Relaxed structures from a DFT study of the reaction SnH4(g) → SnH3* + H* (dissociative adsorption; SnH3 goes to the Ge atom and H to the Si atom) at neighbouring atoms of two dimers in one row (bare Si and bare Ge) on clean Si(001)-2×1

They can include metastable forms and reference structures, such as a clean host or a free molecule. Learned potentials proposed many of the starting structures, and made any amorphous part.

A slab (GeH36Si111Sn), relaxed in r2SCAN+rVV10 with the first 64 atoms held:
149
Lattice="15.3748 0 0 0 15.3748 0 0 0 25" pbc="T T F"
H 1.922 0.789 6
H 5.766 0.789 6
H 9.609 0.789 6
H 13.453 0.789 6
H 1.922 3.055 6
H 5.766 3.055 6
H 9.609 3.055 6
H 13.453 3.055 6
H 1.922 4.633 6
H 5.766 4.633 6
H 9.609 4.633 6
H 13.453 4.633 6
H 1.922 6.899 6
H 5.766 6.899 6
H 9.609 6.899 6
H 13.453 6.899 6
H 1.922 8.476 6
H 5.766 8.476 6
H 9.609 8.476 6
H 13.453 8.476 6
H 1.922 10.742 6
H 5.766 10.742 6
H 9.609 10.742 6
H 13.453 10.742 6
H 1.922 12.32 6
H 5.766 12.32 6
H 9.609 12.32 6
H 13.453 12.32 6
H 1.922 14.586 6
H 5.766 14.586 6
H 9.609 14.586 6
H 13.453 14.586 6
Si 1.922 1.922 6.968
Si 5.766 1.922 6.968
Si 9.609 1.922 6.968
Si 13.453 1.922 6.968
Si 1.922 5.766 6.968
Si 5.766 5.766 6.968
Si 9.609 5.766 6.968
Si 13.453 5.766 6.968
Si 1.922 9.609 6.968
Si 5.766 9.609 6.968
Si 9.609 9.609 6.968
Si 13.453 9.609 6.968
Si 1.922 13.453 6.968
Si 5.766 13.453 6.968
Si 9.609 13.453 6.968
Si 13.453 13.453 6.968
Si 0 1.922 8.327
Si 3.844 1.922 8.327
Si 7.687 1.922 8.327
Si 11.531 1.922 8.327
Si 0 5.766 8.327
Si 3.844 5.766 8.327
Si 7.687 5.766 8.327
Si 11.531 5.766 8.327
Si 0 9.609 8.327
Si 3.844 9.609 8.327
Si 7.687 9.609 8.327
Si 11.531 9.609 8.327
Si 0 13.453 8.327
Si 3.844 13.453 8.327
Si 7.687 13.453 8.327
Si 11.531 13.453 8.327
Si 3.908 0.001 9.681
Si 7.672 -0.001 9.687
Si 11.589 -0.001 9.685
Si 15.358 0.001 9.685
Si 3.863 3.844 9.687
Si 7.626 3.844 9.684
Si 11.545 3.842 9.682
Si 15.311 3.843 9.68
Si 3.909 7.687 9.68
Si 7.675 7.689 9.688
Si 11.592 7.689 9.682
Si 15.358 7.687 9.682
Si 3.865 11.53 9.687
Si 7.626 11.531 9.684
Si 11.545 11.532 9.683
Si 15.312 11.532 9.678
Si 1.954 0 10.94
Si 1.89 3.845 10.94
Si 9.581 3.845 10.944
Si 1.954 7.687 10.936
Si 1.892 11.53 10.938
Si 9.581 11.526 10.946
Si 9.643 7.695 10.951
Si 9.637 15.367 10.954
Si 5.792 0.002 11.141
Si 13.48 0.002 11.139
Si 5.74 3.846 11.146
Si 13.422 3.84 11.133
Si 5.793 7.688 11.139
Si 13.481 7.686 11.134
Si 5.742 11.529 11.148
Si 13.424 11.535 11.129
Si 1.92 1.923 12.268
Si 9.605 1.922 12.272
Si 1.915 5.769 12.268
Si 9.607 5.765 12.265
Si 1.916 9.607 12.265
Si 9.6 9.618 12.282
Si 9.602 13.441 12.28
Si 1.921 13.452 12.266
Si 13.446 1.923 12.547
Si 13.439 5.759 12.536
Si 13.444 9.614 12.528
Si 13.451 13.452 12.541
Si 5.767 1.923 12.553
Si 5.775 5.771 12.554
Si 5.778 9.602 12.555
Si 5.768 13.458 12.551
Si 3.737 1.815 13.804
Si 11.42 1.821 13.804
Si 0.099 2.028 13.799
Si 7.791 2.034 13.813
Si 0.087 5.648 13.791
Si 7.817 5.682 13.788
Si 3.738 5.869 13.796
Si 11.423 5.884 13.798
Si 3.738 9.509 13.791
Si 11.436 9.499 13.798
Si 0.089 9.722 13.787
Si 7.808 9.689 13.807
Si 0.101 13.344 13.796
Si 7.786 13.351 13.816
Si 11.431 13.545 13.801
Si 3.738 13.564 13.803
Si 0.98 -0.001 14.534
Si 8.681 0.002 14.527
Si 2.847 3.843 14.534
Si 10.541 3.858 14.53
Si 0.944 7.685 14.512
Si 2.848 11.536 14.53
Si 10.566 11.517 14.55
Si 8.619 7.684 14.735
Si 8.317 3.864 15.245
Si 3.168 7.691 15.222
Si 10.904 15.37 15.249
Si 3.203 0.002 15.259
Si 0.622 3.843 15.257
Si 10.969 7.692 15.296
Si 0.622 11.528 15.254
Ge 8.277 11.52 15.389
H 8.134 7.626 16.35
H 5.294 7.7 16.509
Sn 6.711 7.752 17.481
H 7.027 9.228 18.265
H 6.983 6.397 18.476

A slab (GeH36Si111Sn), relaxed in r2SCAN+rVV10 with the first 64 atoms held:
149
Lattice="15.3748 0 0 0 15.3748 0 0 0 25" pbc="T T F"
H 1.922 0.789 6
H 5.766 0.789 6
H 9.609 0.789 6
H 13.453 0.789 6
H 1.922 3.055 6
H 5.766 3.055 6
H 9.609 3.055 6
H 13.453 3.055 6
H 1.922 4.633 6
H 5.766 4.633 6
H 9.609 4.633 6
H 13.453 4.633 6
H 1.922 6.899 6
H 5.766 6.899 6
H 9.609 6.899 6
H 13.453 6.899 6
H 1.922 8.476 6
H 5.766 8.476 6
H 9.609 8.476 6
H 13.453 8.476 6
H 1.922 10.742 6
H 5.766 10.742 6
H 9.609 10.742 6
H 13.453 10.742 6
H 1.922 12.32 6
H 5.766 12.32 6
H 9.609 12.32 6
H 13.453 12.32 6
H 1.922 14.586 6
H 5.766 14.586 6
H 9.609 14.586 6
H 13.453 14.586 6
Si 1.922 1.922 6.968
Si 5.766 1.922 6.968
Si 9.609 1.922 6.968
Si 13.453 1.922 6.968
Si 1.922 5.766 6.968
Si 5.766 5.766 6.968
Si 9.609 5.766 6.968
Si 13.453 5.766 6.968
Si 1.922 9.609 6.968
Si 5.766 9.609 6.968
Si 9.609 9.609 6.968
Si 13.453 9.609 6.968
Si 1.922 13.453 6.968
Si 5.766 13.453 6.968
Si 9.609 13.453 6.968
Si 13.453 13.453 6.968
Si 0 1.922 8.327
Si 3.844 1.922 8.327
Si 7.687 1.922 8.327
Si 11.531 1.922 8.327
Si 0 5.766 8.327
Si 3.844 5.766 8.327
Si 7.687 5.766 8.327
Si 11.531 5.766 8.327
Si 0 9.609 8.327
Si 3.844 9.609 8.327
Si 7.687 9.609 8.327
Si 11.531 9.609 8.327
Si 0 13.453 8.327
Si 3.844 13.453 8.327
Si 7.687 13.453 8.327
Si 11.531 13.453 8.327
Si 3.913 0.001 9.679
Si 7.675 -0.001 9.681
Si 11.586 -0.001 9.682
Si 15.355 0.001 9.689
Si 3.868 3.848 9.692
Si 7.639 3.842 9.679
Si 11.537 3.842 9.683
Si 15.306 3.845 9.686
Si 3.919 7.687 9.677
Si 7.688 7.689 9.688
Si 11.581 7.688 9.683
Si 15.342 7.687 9.68
Si 3.869 11.527 9.692
Si 7.639 11.533 9.679
Si 11.538 11.533 9.682
Si 15.308 11.529 9.684
Si 1.959 0 10.937
Si 1.887 3.843 10.948
Si 1.948 7.687 10.911
Si 1.889 11.532 10.946
Si 9.634 15.368 10.948
Si 9.583 3.855 10.957
Si 9.645 7.696 10.969
Si 9.584 11.518 10.956
Si 5.796 0.002 11.134
Si 13.474 0.001 11.141
Si 5.755 3.841 11.134
Si 13.413 3.839 11.136
Si 5.803 7.688 11.133
Si 13.468 7.686 11.137
Si 5.756 11.535 11.136
Si 13.416 11.535 11.133
Si 1.925 1.92 12.277
Si 9.607 1.918 12.265
Si 1.92 5.789 12.259
Si 9.597 5.768 12.287
Si 1.921 9.586 12.258
Si 9.593 9.619 12.301
Si 9.603 13.445 12.271
Si 1.926 13.454 12.275
Si 5.788 1.921 12.543
Si 5.844 5.761 12.534
Si 13.399 5.76 12.539
Si 5.844 9.612 12.534
Si 13.405 9.614 12.533
Si 5.788 13.459 12.542
Si 13.432 13.453 12.545
Si 13.425 1.921 12.55
Si 3.793 5.795 13.728
Si 3.794 9.581 13.726
Si 3.762 1.803 13.801
Si 11.403 1.818 13.811
Si 0.088 2.011 13.791
Si 7.802 2.037 13.81
Si 0.06 5.64 13.773
Si 7.841 5.734 13.826
Si 11.4 5.893 13.832
Si 11.415 9.486 13.835
Si 7.832 9.64 13.836
Si 0.063 9.73 13.77
Si 7.795 13.346 13.813
Si 0.092 13.357 13.79
Si 11.412 13.54 13.805
Si 3.761 13.574 13.799
Si 8.673 0 14.524
Si 2.854 3.814 14.527
Si 10.523 3.859 14.532
Si 10.539 11.509 14.549
Si 2.853 11.563 14.525
Si 0.993 15.372 14.541
Si 0.803 7.685 14.552
Si 3.149 7.688 14.976
Si 8.448 7.687 15.009
Si 0.627 3.837 15.227
Si 8.303 3.866 15.236
Si 0.627 11.532 15.229
Si 3.222 0 15.265
Si 10.882 7.69 15.311
Si 10.893 15.366 15.256
Ge 8.256 11.513 15.382
H 7.795 7.683 16.356
Sn 3.978 7.691 17.422
H 4.925 6.289 17.663
H 4.928 9.092 17.655
H 2.664 7.696 18.513

A slab (GeH36Si111Sn), relaxed in r2SCAN+rVV10 with the first 64 atoms held:
149
Lattice="15.3748 0 0 0 15.3748 0 0 0 25" pbc="T T F"
H 1.922 0.789 6
H 5.766 0.789 6
H 9.609 0.789 6
H 13.453 0.789 6
H 1.922 3.055 6
H 5.766 3.055 6
H 9.609 3.055 6
H 13.453 3.055 6
H 1.922 4.633 6
H 5.766 4.633 6
H 9.609 4.633 6
H 13.453 4.633 6
H 1.922 6.899 6
H 5.766 6.899 6
H 9.609 6.899 6
H 13.453 6.899 6
H 1.922 8.476 6
H 5.766 8.476 6
H 9.609 8.476 6
H 13.453 8.476 6
H 1.922 10.742 6
H 5.766 10.742 6
H 9.609 10.742 6
H 13.453 10.742 6
H 1.922 12.32 6
H 5.766 12.32 6
H 9.609 12.32 6
H 13.453 12.32 6
H 1.922 14.586 6
H 5.766 14.586 6
H 9.609 14.586 6
H 13.453 14.586 6
Si 1.922 1.922 6.968
Si 5.766 1.922 6.968
Si 9.609 1.922 6.968
Si 13.453 1.922 6.968
Si 1.922 5.766 6.968
Si 5.766 5.766 6.968
Si 9.609 5.766 6.968
Si 13.453 5.766 6.968
Si 1.922 9.609 6.968
Si 5.766 9.609 6.968
Si 9.609 9.609 6.968
Si 13.453 9.609 6.968
Si 1.922 13.453 6.968
Si 5.766 13.453 6.968
Si 9.609 13.453 6.968
Si 13.453 13.453 6.968
Si 0 1.922 8.327
Si 3.844 1.922 8.327
Si 7.687 1.922 8.327
Si 11.531 1.922 8.327
Si 0 5.766 8.327
Si 3.844 5.766 8.327
Si 7.687 5.766 8.327
Si 11.531 5.766 8.327
Si 0 9.609 8.327
Si 3.844 9.609 8.327
Si 7.687 9.609 8.327
Si 11.531 9.609 8.327
Si 0 13.453 8.327
Si 3.844 13.453 8.327
Si 7.687 13.453 8.327
Si 11.531 13.453 8.327
Si 3.873 0.002 9.671
Si 7.656 0.001 9.674
Si 11.575 -0.001 9.704
Si 15.334 -0.001 9.701
Si 3.871 3.841 9.681
Si 7.651 3.846 9.691
Si 11.576 3.846 9.679
Si 15.333 3.842 9.671
Si 3.869 7.686 9.666
Si 7.657 7.688 9.669
Si 11.584 7.691 9.697
Si 15.337 7.69 9.696
Si 3.867 11.533 9.685
Si 7.657 11.526 9.696
Si 11.578 11.527 9.686
Si 15.329 11.532 9.674
Si 1.905 3.841 10.938
Si 9.611 7.706 10.941
Si 1.897 11.534 10.942
Si 9.625 3.844 10.95
Si 1.928 7.697 10.953
Si 9.632 11.527 10.963
Si 1.929 15.368 10.954
Si 9.603 15.366 10.957
Si 5.762 0.013 11.094
Si 5.754 3.83 11.131
Si 13.459 3.835 11.126
Si 5.761 7.672 11.083
Si 5.756 11.541 11.127
Si 13.459 11.54 11.14
Si 13.464 7.709 11.181
Si 13.456 15.355 11.186
Si 1.919 1.924 12.268
Si 9.61 1.924 12.281
Si 1.918 5.763 12.259
Si 9.616 5.788 12.259
Si 1.915 9.618 12.274
Si 9.605 9.596 12.303
Si 1.914 13.448 12.277
Si 9.601 13.447 12.289
Si 5.754 1.909 12.532
Si 13.485 5.75 12.539
Si 5.723 5.763 12.499
Si 5.725 9.58 12.471
Si 5.755 13.489 12.5
Si 13.462 1.93 12.562
Si 13.487 9.655 12.589
Si 13.462 13.418 12.606
Si 7.744 5.777 13.73
Si 3.734 9.518 13.736
Si 7.727 9.589 13.702
Si 3.74 13.548 13.732
Si 7.772 13.562 13.726
Si 3.74 1.805 13.797
Si 7.769 1.793 13.799
Si 0.118 2.024 13.813
Si 11.426 2.018 13.81
Si 11.455 5.649 13.78
Si 0.125 5.658 13.811
Si 3.73 5.872 13.79
Si 0.153 9.772 13.868
Si 11.439 9.795 13.854
Si 0.145 13.295 13.866
Si 11.395 13.308 13.853
Si 2.868 3.836 14.533
Si 8.676 3.799 14.528
Si 1.002 7.707 14.519
Si 10.727 7.715 14.53
Si 1 15.354 14.524
Si 10.525 15.358 14.525
Si 3.199 11.535 14.8
Si 8.376 7.69 14.93
Ge 8.209 11.557 14.962
Si 10.895 3.848 15.248
Si 3.232 7.71 15.21
Si 3.229 15.346 15.214
Si 8.296 15.345 15.21
Si 0.65 3.841 15.266
Si 0.768 11.534 15.405
Si 10.802 11.547 15.409
H 4.352 11.542 16.014
H 8.022 7.679 16.379
Sn 6.21 11.521 16.749
H 5.905 10.076 17.629
H 5.891 12.868 17.763

A slab (GeH36Si111Sn), relaxed in r2SCAN+rVV10 with the first 64 atoms held:
149
Lattice="15.3748 0 0 0 15.3748 0 0 0 25" pbc="T T F"
H 1.922 0.789 6
H 5.766 0.789 6
H 9.609 0.789 6
H 13.453 0.789 6
H 1.922 3.055 6
H 5.766 3.055 6
H 9.609 3.055 6
H 13.453 3.055 6
H 1.922 4.633 6
H 5.766 4.633 6
H 9.609 4.633 6
H 13.453 4.633 6
H 1.922 6.899 6
H 5.766 6.899 6
H 9.609 6.899 6
H 13.453 6.899 6
H 1.922 8.476 6
H 5.766 8.476 6
H 9.609 8.476 6
H 13.453 8.476 6
H 1.922 10.742 6
H 5.766 10.742 6
H 9.609 10.742 6
H 13.453 10.742 6
H 1.922 12.32 6
H 5.766 12.32 6
H 9.609 12.32 6
H 13.453 12.32 6
H 1.922 14.586 6
H 5.766 14.586 6
H 9.609 14.586 6
H 13.453 14.586 6
Si 1.922 1.922 6.968
Si 5.766 1.922 6.968
Si 9.609 1.922 6.968
Si 13.453 1.922 6.968
Si 1.922 5.766 6.968
Si 5.766 5.766 6.968
Si 9.609 5.766 6.968
Si 13.453 5.766 6.968
Si 1.922 9.609 6.968
Si 5.766 9.609 6.968
Si 9.609 9.609 6.968
Si 13.453 9.609 6.968
Si 1.922 13.453 6.968
Si 5.766 13.453 6.968
Si 9.609 13.453 6.968
Si 13.453 13.453 6.968
Si 0 1.922 8.327
Si 3.844 1.922 8.327
Si 7.687 1.922 8.327
Si 11.531 1.922 8.327
Si 0 5.766 8.327
Si 3.844 5.766 8.327
Si 7.687 5.766 8.327
Si 11.531 5.766 8.327
Si 0 9.609 8.327
Si 3.844 9.609 8.327
Si 7.687 9.609 8.327
Si 11.531 9.609 8.327
Si 0 13.453 8.327
Si 3.844 13.453 8.327
Si 7.687 13.453 8.327
Si 11.531 13.453 8.327
Si 3.885 0.004 9.675
Si 7.681 0.004 9.683
Si 15.343 -0.001 9.698
Si 3.861 3.843 9.678
Si 7.628 3.846 9.68
Si 11.554 3.843 9.684
Si 15.323 3.841 9.673
Si 3.882 7.685 9.672
Si 7.664 7.687 9.673
Si 11.59 7.693 9.696
Si 15.348 7.692 9.692
Si 3.856 11.532 9.678
Si 7.652 11.52 9.691
Si 11.572 11.526 9.691
Si 15.319 11.534 9.679
Si 11.594 15.372 9.7
Si 1.897 3.842 10.937
Si 9.586 3.829 10.941
Si 9.623 7.69 10.945
Si 1.891 11.537 10.942
Si 1.936 7.696 10.953
Si 9.62 11.504 10.965
Si 1.937 15.37 10.952
Si 9.64 15.357 10.967
Si 5.784 0.029 11.098
Si 5.737 3.845 11.128
Si 13.442 3.829 11.126
Si 5.774 7.667 11.098
Si 5.744 11.537 11.109
Si 13.475 7.722 11.169
Si 13.45 11.55 11.153
Si 13.472 15.35 11.187
Si 9.551 5.764 12.247
Si 1.919 1.927 12.266
Si 9.599 1.917 12.291
Si 1.922 5.762 12.26
Si 1.914 9.619 12.272
Si 9.607 9.573 12.325
Si 9.655 13.425 12.277
Si 1.911 13.452 12.276
Si 5.758 1.929 12.536
Si 5.751 5.761 12.528
Si 13.509 5.759 12.512
Si 5.727 9.592 12.469
Si 5.738 13.486 12.472
Si 13.465 1.926 12.564
Si 13.491 9.657 12.594
Si 13.445 13.425 12.63
Si 11.467 5.772 13.718
Si 3.735 9.518 13.731
Si 7.72 9.606 13.712
Si 7.759 13.46 13.682
Si 3.739 13.556 13.73
Si 3.74 1.817 13.795
Si 11.43 1.841 13.82
Si 0.122 2.024 13.816
Si 7.77 2.06 13.81
Si 0.131 5.66 13.813
Si 7.772 5.693 13.777
Si 3.738 5.871 13.788
Si 0.157 9.776 13.87
Si 11.458 9.833 13.881
Si 0.143 13.302 13.868
Si 11.369 13.404 13.872
Si 8.676 0.051 14.533
Si 2.863 3.844 14.539
Si 10.448 3.834 14.539
Si 1.005 7.711 14.52
Si 10.648 7.779 14.528
Si 1.01 15.355 14.528
Si 3.194 11.538 14.782
Si 8.298 7.68 14.918
Ge 8.279 11.54 15.013
Si 3.235 7.71 15.205
Si 3.243 15.355 15.216
Si 10.885 15.351 15.168
Si 0.642 3.842 15.275
Si 8.234 3.886 15.257
Si 0.772 11.541 15.404
Si 10.868 11.599 15.397
H 4.419 11.543 15.972
H 7.987 7.694 16.377
Sn 6.231 11.542 16.75
H 5.948 10.131 17.689
H 5.949 12.934 17.716

A slab (GeH39Si111Sn, net moment 1 μB), relaxed in r2SCAN+rVV10 with the first 64 atoms held:
152
Lattice="15.3748 0 0 0 15.3748 0 0 0 25" pbc="T T F"
H 1.922 0.789 6
H 5.766 0.789 6
H 9.609 0.789 6
H 13.453 0.789 6
H 1.922 3.055 6
H 5.766 3.055 6
H 9.609 3.055 6
H 13.453 3.055 6
H 1.922 4.633 6
H 5.766 4.633 6
H 9.609 4.633 6
H 13.453 4.633 6
H 1.922 6.899 6
H 5.766 6.899 6
H 9.609 6.899 6
H 13.453 6.899 6
H 1.922 8.476 6
H 5.766 8.476 6
H 9.609 8.476 6
H 13.453 8.476 6
H 1.922 10.742 6
H 5.766 10.742 6
H 9.609 10.742 6
H 13.453 10.742 6
H 1.922 12.32 6
H 5.766 12.32 6
H 9.609 12.32 6
H 13.453 12.32 6
H 1.922 14.586 6
H 5.766 14.586 6
H 9.609 14.586 6
H 13.453 14.586 6
Si 1.922 1.922 6.968
Si 5.766 1.922 6.968
Si 9.609 1.922 6.968
Si 13.453 1.922 6.968
Si 1.922 5.766 6.968
Si 5.766 5.766 6.968
Si 9.609 5.766 6.968
Si 13.453 5.766 6.968
Si 1.922 9.609 6.968
Si 5.766 9.609 6.968
Si 9.609 9.609 6.968
Si 13.453 9.609 6.968
Si 1.922 13.453 6.968
Si 5.766 13.453 6.968
Si 9.609 13.453 6.968
Si 13.453 13.453 6.968
Si 0 1.922 8.327
Si 3.844 1.922 8.327
Si 7.687 1.922 8.327
Si 11.531 1.922 8.327
Si 0 5.766 8.327
Si 3.844 5.766 8.327
Si 7.687 5.766 8.327
Si 11.531 5.766 8.327
Si 0 9.609 8.327
Si 3.844 9.609 8.327
Si 7.687 9.609 8.327
Si 11.531 9.609 8.327
Si 0 13.453 8.327
Si 3.844 13.453 8.327
Si 7.687 13.453 8.327
Si 11.531 13.453 8.327
Si 3.885 0 9.681
Si 7.649 -0.001 9.681
Si 11.564 0.004 9.691
Si 15.346 0.004 9.691
Si 3.871 3.841 9.69
Si 7.654 3.842 9.694
Si 11.57 3.845 9.682
Si 15.325 3.844 9.678
Si 3.883 7.688 9.677
Si 7.654 7.689 9.677
Si 11.573 7.685 9.686
Si 15.345 7.685 9.691
Si 3.885 11.532 9.683
Si 7.644 11.531 9.688
Si 11.561 11.528 9.677
Si 15.332 11.531 9.671
Si 1.898 3.844 10.944
Si 9.61 7.697 10.943
Si 1.912 11.531 10.925
Si 9.609 11.518 10.945
Si 9.621 3.848 10.958
Si 1.936 7.692 10.954
Si 1.936 15.371 10.957
Si 9.6 15.372 10.956
Si 13.456 0.017 11.14
Si 5.76 3.834 11.143
Si 13.449 3.849 11.139
Si 5.769 7.691 11.118
Si 13.46 7.674 11.145
Si 13.449 11.527 11.116
Si 5.767 15.371 11.131
Si 5.762 11.536 11.152
Si 1.922 1.925 12.279
Si 9.61 1.922 12.29
Si 1.922 5.764 12.277
Si 9.643 5.779 12.262
Si 1.955 9.623 12.258
Si 9.608 9.607 12.273
Si 1.958 13.438 12.26
Si 9.582 13.44 12.26
Si 5.768 1.91 12.55
Si 5.754 5.768 12.522
Si 5.752 9.597 12.537
Si 13.445 9.61 12.527
Si 13.456 13.454 12.512
Si 13.455 1.936 12.561
Si 13.447 5.756 12.568
Si 5.765 13.468 12.557
Si 7.789 5.798 13.745
Si 3.745 1.817 13.808
Si 7.785 1.807 13.823
Si 0.107 2.048 13.821
Si 11.431 2.043 13.828
Si 0.108 5.646 13.818
Si 11.405 5.713 13.808
Si 3.746 5.867 13.802
Si 0.111 9.646 13.754
Si 3.727 9.555 13.792
Si 7.789 9.582 13.755
Si 11.416 9.607 13.775
Si 0.111 13.411 13.754
Si 11.428 13.42 13.753
Si 3.729 13.506 13.796
Si 7.808 13.53 13.78
Si 1.028 0.034 14.535
Si 10.505 0.036 14.545
Si 2.867 3.843 14.548
Si 8.709 3.813 14.542
Si 1.042 7.653 14.536
Si 8.426 7.685 14.996
Si 10.832 7.674 14.992
Si 0.793 11.528 15.003
Si 3.197 11.53 14.976
Ge 8.341 11.544 15.019
Si 10.801 11.525 15.002
Si 10.921 3.873 15.248
Si 3.257 7.706 15.228
Si 8.289 15.349 15.236
Si 3.239 15.354 15.226
Si 0.643 3.847 15.282
H 7.869 7.657 16.379
H 11.348 7.696 16.393
H 0.219 11.531 16.379
H 3.698 11.527 16.383
H 11.364 11.553 16.383
Sn 7.341 11.546 17.433
H 7.639 10.036 18.217
H 8.054 12.77 18.416

A slab (GeH36Si111Sn), relaxed in r2SCAN+rVV10 with the first 64 atoms held:
149
Lattice="15.3748 0 0 0 15.3748 0 0 0 25" pbc="T T F"
H 1.922 0.789 6
H 5.766 0.789 6
H 9.609 0.789 6
H 13.453 0.789 6
H 1.922 3.055 6
H 5.766 3.055 6
H 9.609 3.055 6
H 13.453 3.055 6
H 1.922 4.633 6
H 5.766 4.633 6
H 9.609 4.633 6
H 13.453 4.633 6
H 1.922 6.899 6
H 5.766 6.899 6
H 9.609 6.899 6
H 13.453 6.899 6
H 1.922 8.476 6
H 5.766 8.476 6
H 9.609 8.476 6
H 13.453 8.476 6
H 1.922 10.742 6
H 5.766 10.742 6
H 9.609 10.742 6
H 13.453 10.742 6
H 1.922 12.32 6
H 5.766 12.32 6
H 9.609 12.32 6
H 13.453 12.32 6
H 1.922 14.586 6
H 5.766 14.586 6
H 9.609 14.586 6
H 13.453 14.586 6
Si 1.922 1.922 6.968
Si 5.766 1.922 6.968
Si 9.609 1.922 6.968
Si 13.453 1.922 6.968
Si 1.922 5.766 6.968
Si 5.766 5.766 6.968
Si 9.609 5.766 6.968
Si 13.453 5.766 6.968
Si 1.922 9.609 6.968
Si 5.766 9.609 6.968
Si 9.609 9.609 6.968
Si 13.453 9.609 6.968
Si 1.922 13.453 6.968
Si 5.766 13.453 6.968
Si 9.609 13.453 6.968
Si 13.453 13.453 6.968
Si 0 1.922 8.327
Si 3.844 1.922 8.327
Si 7.687 1.922 8.327
Si 11.531 1.922 8.327
Si 0 5.766 8.327
Si 3.844 5.766 8.327
Si 7.687 5.766 8.327
Si 11.531 5.766 8.327
Si 0 9.609 8.327
Si 3.844 9.609 8.327
Si 7.687 9.609 8.327
Si 11.531 9.609 8.327
Si 0 13.453 8.327
Si 3.844 13.453 8.327
Si 7.687 13.453 8.327
Si 11.531 13.453 8.327
Si 3.885 0 9.679
Si 7.648 -0.001 9.679
Si 11.562 0.004 9.691
Si 15.348 0.003 9.691
Si 3.873 3.841 9.688
Si 7.654 3.843 9.694
Si 11.567 3.845 9.683
Si 15.326 3.843 9.676
Si 3.885 7.688 9.676
Si 7.656 7.688 9.678
Si 11.572 7.685 9.686
Si 15.348 7.685 9.691
Si 3.881 11.532 9.688
Si 7.644 11.532 9.69
Si 11.558 11.529 9.678
Si 15.334 11.531 9.672
Si 1.901 3.843 10.94
Si 9.612 7.694 10.947
Si 1.909 11.532 10.935
Si 9.62 3.85 10.962
Si 1.938 7.692 10.955
Si 9.608 11.527 10.952
Si 1.937 15.371 10.957
Si 9.598 15.373 10.954
Si 13.456 0.017 11.138
Si 5.76 3.834 11.143
Si 13.449 3.845 11.134
Si 5.77 7.688 11.117
Si 13.461 7.671 11.141
Si 13.449 11.53 11.112
Si 5.767 15.372 11.127
Si 5.761 11.537 11.154
Si 1.923 1.927 12.275
Si 9.607 1.922 12.285
Si 1.924 5.761 12.272
Si 9.643 5.781 12.276
Si 1.958 9.622 12.269
Si 9.604 9.608 12.272
Si 1.961 13.44 12.271
Si 9.58 13.447 12.271
Si 5.768 1.909 12.548
Si 5.752 5.767 12.523
Si 5.752 9.593 12.535
Si 13.449 9.611 12.515
Si 13.455 13.454 12.51
Si 13.456 1.934 12.558
Si 13.454 5.752 12.562
Si 5.766 13.473 12.554
Si 3.745 1.815 13.806
Si 7.785 1.802 13.821
Si 0.109 2.047 13.814
Si 11.429 2.035 13.817
Si 0.111 5.641 13.811
Si 11.423 5.696 13.812
Si 7.784 5.795 13.752
Si 3.744 5.868 13.801
Si 3.735 9.549 13.796
Si 0.097 9.643 13.76
Si 7.786 9.576 13.755
Si 11.429 9.603 13.761
Si 0.099 13.416 13.762
Si 11.439 13.425 13.766
Si 3.737 13.513 13.799
Si 7.801 13.547 13.784
Si 1.027 0.034 14.536
Si 10.503 0.033 14.548
Si 2.866 3.841 14.543
Si 8.707 3.808 14.535
Si 1.032 7.652 14.533
Si 10.824 7.668 14.933
Si 0.819 11.528 14.948
Si 10.776 11.521 14.946
Si 8.433 7.682 14.998
Si 3.218 11.531 14.972
Ge 8.336 11.549 14.999
Si 10.919 3.858 15.242
Si 3.247 7.703 15.229
Si 3.239 15.357 15.231
Si 0.642 3.845 15.279
Si 8.286 15.355 15.251
H 7.881 7.659 16.381
H 3.709 11.528 16.382
Sn 7.522 11.538 17.49
H 7.883 10.015 18.223
H 8.339 12.744 18.414
